Relaxed point defects in YInO3 (P63cm)

Each is one defect in a periodic cell, named by the atoms that it adds and removes. Nearby atoms may have rearranged, and its site needn't be the most stable one. Unless it was free, the lattice is the bulk crystal's, which may come from another functional.

One O vacancy (In18O53Y18, charge +2), loosely relaxed in r2SCAN:
89
Lattice="9.4326 5.4459 0 0 10.8919 0 0 0 12.2719" pbc="T T T"
In 2.094 3.606 0.015
In 2.095 7.286 0.015
In 5.217 9.092 0.012
In 5.217 12.693 0.012
O 6.287 7.277 0.326
O 6.287 14.508 0.326
O 0.005 3.625 0.37
O 0.005 7.268 0.369
O 3.052 9.22 0.54
O 3.051 12.564 0.541
O 2.22 3.779 2.111
O 5.093 5.447 2.093
O 2.219 7.115 2.111
O 8.487 7.079 2.085
O 5.341 9.204 2.108
O 8.23 10.894 2.093
O 5.341 12.584 2.108
O 8.488 14.708 2.083
Y 6.319 7.261 2.839
Y 6.32 14.527 2.84
Y 0.012 3.634 2.858
Y 0.012 7.26 2.858
Y 3.255 1.953 3.001
Y 3.257 8.939 3.002
Y 3.162 5.449 3.303
Y 6.334 10.894 3.278
Y 9.257 5.447 3.408
O 1.17 1.834 3.947
O 1.17 9.059 3.947
O 0.89 5.447 4.027
O 7.453 8.905 4.031
O 3.924 10.893 3.953
O 7.452 12.882 4.032
O 4.331 3.513 4.058
O 7.148 5.448 4.07
O 4.333 7.382 4.059
O 3.145 5.448 5.718
O 6.267 10.895 5.666
O 9.389 5.448 5.761
In 1.04 1.813 6.081
In 1.046 5.448 6.122
In 1.04 9.083 6.082
In 7.328 9.083 6.121
In 4.18 10.894 6.07
In 7.328 12.707 6.122
In 4.205 3.663 6.154
In 7.302 5.449 6.174
In 4.204 7.234 6.154
O 3.145 1.836 6.375
O 0.003 3.625 6.417
O 0.004 7.271 6.417
O 3.144 9.061 6.377
O 6.286 7.271 6.487
O 6.285 14.519 6.487
O 0.956 1.686 8.184
O 4.098 3.79 8.241
O 1.215 5.447 8.235
O 4.099 7.104 8.24
O 0.956 9.209 8.184
O 7.247 9.226 8.232
O 4.377 10.893 8.165
O 7.247 12.561 8.232
O 7.465 5.447 8.262
Y 3.142 1.826 8.92
Y 3.141 9.067 8.92
Y 6.276 3.628 9.042
Y 6.277 7.267 9.042
Y 9.428 9.074 9.004
Y 9.428 12.712 9.004
Y 9.415 5.447 9.375
Y 6.278 10.893 9.442
Y 3.134 5.447 9.474
O 2.277 10.892 10.022
O 2.021 3.42 10.217
O 5.398 5.447 10.194
O 8.31 7.396 10.182
O 2.02 7.474 10.217
O 5.082 8.944 10.213
O 8.559 10.892 10.186
O 5.081 12.843 10.214
O 8.31 14.39 10.182
O 3.122 5.446 11.895
O 0.076 10.893 11.924
O 6.282 10.892 11.893
In 2.144 10.892 12.022
In 5.236 5.446 12.267
In 8.391 7.265 12.255
In 8.393 10.892 12.259
In 8.391 14.521 12.254

One O vacancy (In18O53Y18), loosely relaxed in r2SCAN:
89
Lattice="9.4326 5.4459 0 0 10.8919 0 0 0 12.2719" pbc="T T T"
O 3.119 1.865 0.328
O 6.286 3.629 0.341
O 6.342 7.256 0.326
O 3.143 9.075 0.325
O 9.401 12.658 0.326
O 2.049 3.78 2.103
O 5.065 5.453 2.084
O 2.177 7.118 2.087
O 8.537 7.222 2.103
O 5.323 9.218 2.086
O 8.275 10.774 2.102
O 1.931 10.892 2.087
O 5.319 12.551 2.082
O 8.477 14.667 2.083
Y 3.135 1.82 2.839
Y 6.297 7.264 2.839
Y 9.431 12.695 2.839
Y 6.287 3.63 2.851
Y 3.143 9.076 2.861
Y 9.431 9.074 3.141
Y 3.143 5.455 3.287
Y 0.009 10.886 3.286
Y 6.279 10.885 3.285
O 4.265 3.482 4.015
O 7.17 5.456 4.015
O 4.285 7.41 4.032
O 1.131 8.92 4.031
O 4.016 10.898 4.032
O 7.429 12.846 4.014
O 1.18 1.93 4.085
O 0.881 5.501 4.084
O 7.369 8.903 4.083
O 3.156 5.443 5.718
O 6.286 10.906 5.716
O 9.424 16.33 5.718
In 4.191 3.627 6.113
In 7.333 5.449 6.113
In 4.193 7.261 6.12
In 1.046 9.076 6.119
In 7.304 9.082 6.149
In 4.193 10.894 6.119
In 7.34 12.71 6.111
In 1.058 1.786 6.152
In 1.067 5.469 6.151
O 6.288 3.631 6.44
O 9.431 9.077 6.398
O 6.282 7.251 6.483
O 3.144 9.078 6.46
O 3.156 12.708 6.484
O 9.426 12.717 6.483
O 0.96 1.661 8.227
O 4.114 3.779 8.224
O 1.223 5.446 8.227
O 7.503 5.438 8.224
O 4.098 7.111 8.226
O 0.964 9.231 8.225
O 7.246 9.227 8.226
O 4.369 10.885 8.226
O 7.248 12.564 8.223
Y -0.001 3.629 8.965
Y 6.287 3.629 8.999
Y 6.283 7.254 9.013
Y 3.143 9.076 9.005
Y 3.15 12.704 9.013
Y 9.43 12.714 9.012
Y 3.142 5.435 9.458
Y 9.423 5.45 9.457
Y 6.298 10.894 9.457
O 1.988 3.473 10.154
O 5.408 5.444 10.178
O 2.005 7.411 10.179
O 8.302 7.429 10.154
O 5.154 8.923 10.178
O 2.272 10.894 10.179
O 8.573 10.875 10.153
O 5.155 12.851 10.179
O 8.3 14.375 10.178
O 3.116 5.403 11.889
O 9.41 5.485 11.887
O 6.339 10.889 11.886
In 1.904 3.629 12.26
In 5.238 5.446 12.256
In 2.083 7.245 12.258
In 8.479 7.421 12.26
In 5.258 9.072 12.256
In 8.481 10.722 12.259
In 2.091 10.909 12.258
In 5.238 12.704 12.256
In 8.384 14.519 12.256

One O vacancy (In18O53Y18, charge +1, atomic moments summing to 0.6 μB), loosely relaxed in r2SCAN:
89
Lattice="9.4326 5.4459 0 0 10.8919 0 0 0 12.2719" pbc="T T T"
O 3.143 1.839 0.345
O 6.287 3.629 0.345
O 6.306 7.248 0.342
O 3.143 9.075 0.327
O 9.412 12.693 0.342
O 2.008 3.783 2.057
O 5.06 5.444 2.085
O 2.18 7.116 2.081
O 8.559 7.256 2.057
O 5.322 9.221 2.081
O 8.294 10.739 2.056
O 1.928 10.89 2.081
O 5.331 12.551 2.084
O 8.472 14.677 2.085
Y 0.011 7.265 2.849
Y 6.277 7.267 2.848
Y 3.142 12.694 2.848
Y 6.287 3.63 2.861
Y 3.144 9.076 2.854
Y 9.432 9.075 3.177
Y 3.145 5.465 3.291
Y 0.016 10.879 3.291
Y 6.27 10.882 3.29
O 4.245 3.481 4.009
O 7.18 5.474 4.009
O 4.28 7.406 4.026
O 1.13 8.926 4.026
O 4.022 10.896 4.025
O 7.439 12.828 4.008
O 1.183 1.925 4.078
O 0.885 5.507 4.077
O 7.364 8.903 4.077
O 3.155 5.447 5.72
O 6.282 10.902 5.72
O 9.428 16.329 5.721
In 4.186 3.626 6.112
In 7.335 5.453 6.113
In 4.193 7.263 6.118
In 1.048 9.076 6.118
In 4.191 10.893 6.117
In 7.343 12.705 6.111
In 1.059 1.785 6.153
In 1.068 5.471 6.152
In 7.303 9.083 6.152
O 6.288 3.631 6.437
O 9.432 9.077 6.376
O 6.28 7.254 6.485
O 3.144 9.077 6.459
O 3.154 12.704 6.485
O 9.431 12.718 6.485
O 0.956 1.673 8.236
O 4.098 3.779 8.228
O 1.215 5.435 8.236
O 7.51 5.451 8.228
O 4.101 7.114 8.228
O 0.964 9.227 8.228
O 7.259 9.225 8.236
O 4.365 10.887 8.228
O 7.254 12.552 8.227
Y 6.287 3.629 8.995
Y 0.002 7.274 9.006
Y 6.275 7.254 9.006
Y 3.143 9.076 9.006
Y 9.432 9.074 8.965
Y 3.154 12.697 9.005
Y 3.149 5.45 9.446
Y 0.001 10.883 9.446
Y 6.281 10.893 9.446
O 1.962 3.47 10.206
O 5.417 5.446 10.175
O 2.002 7.411 10.177
O 8.312 7.455 10.207
O 5.155 8.919 10.176
O 2.274 10.896 10.177
O 8.59 10.854 10.205
O 5.148 12.858 10.176
O 8.297 14.366 10.176
O 3.139 5.43 11.873
O 9.422 5.452 11.873
O 6.302 10.895 11.871
In 2.056 3.632 12.263
In 5.242 5.438 12.255
In 2.089 7.259 12.254
In 8.403 7.288 12.264
In 5.244 9.071 12.253
In 2.098 10.898 12.254
In 8.401 10.855 12.262
In 5.242 12.711 12.255
In 8.376 14.52 12.255
